Relaxed structures: I4/mmm Bi2O2Se(101) on C2/m Gd3BiO3(001)

1 cell of Bi2O2Se(101) on 1 of Gd3BiO3(001), with [010] along [010]; the film is strained by +2.9% and +1.3% in the plane and −1.5% along its normal. The learned potential PET-MAD placed the film on the substrate, for up to three pairs of terminations. DFT then relaxed up to 6 Å on each side of the interface, with the rest of the substrate held and the rest of the film rigid, and the same atoms of each slab alone.

The interface (18 Bi, 18 Gd, 30 O and 6 Se atoms), relaxed in r2SCAN+rVV10:
72
Lattice="3.9347 0 0 1.9673 6.5978 0 0 0 64.8" pbc="T T F"
Gd 3.936 1.031 6.815
O 1.968 1.95 6.793
Bi 3.935 5.165 7.552
Gd 1.968 2.949 8.764
O 3.936 1.729 8.979
Gd 1.964 6.307 10.034
O 1.967 4.032 10.803
O 3.934 6.43 11.137
Gd 3.935 4.159 11.965
O 3.935 2.176 12.978
Gd 1.967 1.044 13.076
Bi 1.967 5.292 14.268
O 1.967 1.715 15.192
Gd 3.935 2.79 15.515
Gd 1.967 0.069 16.756
O 3.935 1.144 17.079
Bi 1.967 4.165 18.003
Gd 3.935 1.815 19.196
O 1.967 0.683 19.294
Gd 3.935 5.298 20.307
O 3.935 3.002 21.188
O 1.967 5.502 21.439
Gd 1.967 3.206 22.321
O 1.967 1.223 23.334
Gd 3.935 0.091 23.431
Bi 3.935 4.339 24.624
O 3.935 0.762 25.548
Gd 1.967 1.837 25.871
Gd 1.967 5.714 27.112
O 1.967 0.191 27.435
Bi 3.935 3.212 28.359
Gd 1.967 0.862 29.552
O 1.967 6.328 29.649
Gd 1.967 4.345 30.662
O 1.968 2.057 31.518
O 3.935 4.487 31.819
Gd 3.935 2.195 32.63
O 3.935 0.133 33.46
Gd 3.935 5.708 33.785
Bi 1.968 3.253 34.96
O 3.935 6.35 35.955
Gd 3.936 0.863 36.49
Bi 3.94 4.501 37.331
O 1.968 5.656 37.836
Se 1.957 1.923 38.602
O 3.935 4.975 39.712
Bi 1.976 6.147 40.072
Bi 3.941 3.15 41.041
O 1.969 4.281 41.443
Se 1.96 0.725 42.381
O 3.935 3.705 43.278
Bi 1.973 4.895 43.672
Bi 3.94 1.866 44.687
O 1.967 3.077 45.083
Se 3.929 6.101 46.001
O 3.935 2.494 46.926
Bi 1.973 3.685 47.321
Bi 3.94 0.656 48.335
O 1.967 1.867 48.731
Se 3.929 4.891 49.649
O 3.935 1.284 50.574
Bi 1.973 2.475 50.969
Bi 1.972 6.043 51.983
O 1.967 0.657 52.379
Se 3.929 3.681 53.297
O 3.935 0.126 54.215
Bi 1.952 1.414 54.511
Bi 1.929 5.027 55.815
O 3.933 6.199 56.036
Se 4.038 2.443 56.92
O 1.971 5.838 57.832
Bi 1.797 0.489 58.016

The slab of C2/m Gd3BiO3(001) alone (6 Bi, 18 Gd and 18 O atoms), relaxed in r2SCAN+rVV10:
42
Lattice="3.9347 0 0 1.9673 6.5978 0 0 0 43.2" pbc="T T F"
Gd 3.936 1.031 7.101
O 1.968 1.95 7.079
Bi 3.935 5.165 7.838
Gd 1.968 2.949 9.05
O 3.936 1.729 9.265
Gd 1.964 6.307 10.32
O 1.967 4.032 11.09
O 3.934 6.43 11.424
Gd 3.935 4.159 12.251
O 3.935 2.176 13.265
Gd 1.967 1.044 13.362
Bi 1.967 5.292 14.555
O 1.967 1.715 15.479
Gd 3.935 2.79 15.802
Gd 1.967 0.069 17.043
O 3.935 1.144 17.366
Bi 1.967 4.165 18.29
Gd 3.935 1.815 19.483
O 1.967 0.683 19.58
Gd 3.935 5.298 20.593
O 3.935 3.002 21.474
O 1.967 5.502 21.726
Gd 1.967 3.206 22.607
O 1.967 1.223 23.62
Gd 3.935 0.091 23.718
Bi 3.935 4.339 24.911
O 3.935 0.762 25.834
Gd 1.967 1.837 26.157
Gd 1.967 5.714 27.399
O 1.967 0.191 27.722
Bi 3.935 3.212 28.645
Gd 1.967 0.862 29.838
O 1.967 6.328 29.936
Gd 1.967 4.345 30.949
O 1.967 2.063 31.784
O 3.935 4.504 32.124
Gd 3.935 2.218 32.904
O 3.935 0.217 34.005
Gd 3.935 5.58 34.229
Bi 1.968 3.327 35.304
Gd 3.935 0.962 36.16
O 3.935 6.58 36.219

The strained slab of I4/mmm Bi2O2Se(101) alone (12 Bi, 12 O and 6 Se atoms), relaxed in r2SCAN+rVV10:
30
Lattice="3.9347 0 0 1.9673 6.5978 0 0 0 33.6" pbc="T T F"
Bi 4.012 3.912 6.596
O 1.938 5.143 6.791
Se 1.871 1.986 7.657
O 3.917 4.8 8.572
Bi 1.977 5.93 8.796
Bi 4.047 2.939 10.122
O 1.943 4.273 10.409
Se 1.91 0.79 11.352
O 3.936 3.697 12.257
Bi 1.974 4.887 12.651
Bi 3.941 1.858 13.666
O 1.968 3.07 14.061
Se 3.93 6.094 14.98
O 3.936 2.486 15.905
Bi 1.974 3.677 16.299
Bi 3.941 0.648 17.314
O 1.968 1.859 17.709
Se 3.93 4.883 18.628
O 3.936 1.276 19.553
Bi 1.974 2.467 19.947
Bi 1.974 6.035 20.962
O 1.968 0.649 21.358
Se 3.93 3.673 22.276
O 3.937 0.118 23.194
Bi 1.953 1.406 23.49
Bi 1.93 5.019 24.793
O 3.934 6.191 25.015
Se 4.039 2.435 25.898
O 1.972 5.83 26.81
Bi 1.799 0.481 26.994
